Relaxed structures from a DFT study of N on O's site in amorphous In-Zn oxide (In:Zn = 5:1)

They can include metastable forms and reference structures, such as a clean host or a free molecule. Learned potentials proposed many of the starting structures, and made any amorphous part.

A periodic cell (In60NO101Zn12, charge -1), relaxed in HSE06:
174
Lattice="13.2983 0 0 0 13.2983 0 0 0 13.2983" pbc="T T T"
O 5.942 11.201 0.038
In 12.52 5.337 0.273
In 7.94 10.425 0.347
In 0.763 11.685 0.325
Zn 6.297 13.129 0.26
In 6.845 5.407 0.48
In 4.377 7.547 0.476
O 8.509 8.342 0.488
O 0.771 0.6 0.557
O 0.435 3.68 0.612
O 3.251 2.678 0.804
In 10.962 8.972 0.756
O 2.927 12.136 0.802
O 13.057 9.846 0.93
In 10.095 13.041 0.876
O 0.622 6.814 0.953
O 3.008 8.947 1.037
O 10.017 10.933 1.135
O 3.38 5.527 1.413
Zn 10.089 3.959 1.632
O 11.556 1.182 1.691
O 6.018 7.082 1.71
O 6.141 0.974 1.823
In 5.059 2.661 1.929
O 8.72 5.526 1.88
In 1.877 3.749 2.116
O 6.09 4.443 2.242
O 11.651 4.995 2.344
In 7.971 7.88 2.494
O 7.6 10.048 2.527
O 0.823 11.813 2.522
In 0.114 0.526 2.644
O 8.969 2.729 2.597
Zn 10.516 6.509 2.694
Zn 4.768 5.882 2.846
In 1.286 7.201 2.804
N 10.232 8.427 2.796
Zn 2.844 11.894 2.785
O 9.281 13.026 2.816
Zn 13.08 10.22 2.936
In 9.606 10.672 3.218
In 7.565 1.009 3.25
O 0.915 2.295 3.291
O 3.624 3.149 3.439
In 7.776 4.379 3.475
In 10.513 1.466 3.592
O 1.109 5.215 3.561
O 3.074 7.399 3.777
O 0.079 8.506 3.775
O 4.189 10.929 3.835
O 3.039 0.1 3.952
O 12.054 0.143 4.12
O 7.679 6.695 4.24
O 11.517 10.547 4.16
O 6.496 2.665 4.319
In 6.495 10.633 4.255
In 12.409 4.656 4.367
O 6.606 12.739 4.377
O 11.003 6.211 4.738
O 5.76 8.783 4.678
In 3.725 9.125 4.749
In 2.278 1.821 4.799
O 11.35 2.954 4.809
O 4.75 5.519 4.782
In 11.484 8.384 4.771
O 8.832 1.355 4.935
In 2.588 5.536 5.051
O 8.553 10.909 5.072
In 4.778 3.43 5.239
In 4.649 12.878 5.157
Zn 6.072 7.003 5.341
O 8.274 4.426 5.438
In 11.951 12.047 5.58
In 9.127 6.245 5.792
In 8.41 12.895 5.9
O 4.166 1.446 5.991
O 2.659 3.662 5.979
O 9.79 8.266 6.084
O 0.794 1.355 6.233
In 7.605 2.643 6.27
O 0.032 4.824 6.26
O 2.098 6.737 6.545
O 5.355 11.513 6.533
O 10.629 0.159 6.561
O 0.375 11.493 6.558
In 11.069 2.196 6.691
O 3.315 9.282 6.734
O 12.471 8.232 6.786
Zn 9.163 10.047 6.834
O 7.092 0.812 7.112
O 11.033 10.823 7.142
O 5.639 3.562 7.209
In 0.953 3.206 7.323
O 5.684 7.102 7.256
O 9.284 2.875 7.463
In 0.204 6.535 7.461
O 8.534 11.817 7.701
In 1.056 13.177 7.658
O 9.015 6.2 7.901
In 3.466 7.472 7.854
In 12.837 10.02 7.872
In 4.399 1.86 8.027
In 10.483 7.717 8.073
In 4.057 10.721 8.059
O 12.285 2.813 8.182
In 6.621 12.358 8.273
In 5.824 5.31 8.427
In 10.48 12.446 8.421
O 2.252 1.81 8.502
Zn 6.872 8.451 8.501
O 8.728 9.047 8.54
O 2.455 11.967 8.592
O 4.765 13.201 8.64
O 11.907 6.243 8.886
O 6.005 10.276 8.937
O 12.639 12.949 8.891
O 1.437 7.166 9.066
O 0.97 4.204 9.237
O 4.023 5.938 9.301
In 9.002 2.648 9.407
O 3.722 8.882 9.443
O 11.476 9.026 9.398
O 7.222 4.137 9.601
O 0.625 10.306 9.616
O 10.029 0.864 9.68
In 12.146 4.251 9.722
O 6.642 6.946 9.792
In 8.513 5.827 9.945
O 4.85 2.297 10.046
O 10.1 4.21 10.27
In 1.838 8.775 10.336
In 1.686 2.436 10.418
In 9.579 9.641 10.43
O 10.207 11.695 10.373
O 6.866 12.712 10.436
In 1.698 5.694 10.565
In 1.852 11.867 10.574
In 4.699 0.225 10.675
In 12.01 0.293 10.736
O 9.676 7.331 10.744
In 4.758 7.351 10.761
In 11.787 7.315 10.977
In 6.072 10.642 11.032
O 12.991 2.154 11.149
Zn 12.47 10.259 11.116
O 4.1 11.525 11.08
O 2.432 0.576 11.216
In 6.351 2.99 11.218
In 8.821 13.175 11.202
O 8.25 2.166 11.37
O 2.567 4.019 11.449
O 12.925 5.489 11.385
O 0.128 8.426 11.518
O 7.95 10.12 11.581
O 2.663 7.244 11.726
O 13.242 12.053 11.685
O 10.966 9.446 12.032
Zn 9.464 3.68 12.09
O 8.264 5.281 12.247
O 5.037 8.925 12.151
O 1.95 10.338 12.179
O 10.845 0.597 12.43
O 5.149 6.093 12.474
O 4.916 0.813 12.626
Zn 9.25 6.96 12.68
In 3.829 4.457 12.938
O 5.786 3.6 13.071
In 3.914 10.569 13.067
O 10.967 3.672 13.234
O 11.162 6.917 13.199
O 8.243 12.742 13.177
In 2.888 0.798 13.279
In 12.466 2.1 13.254
In 1.216 8.496 13.25
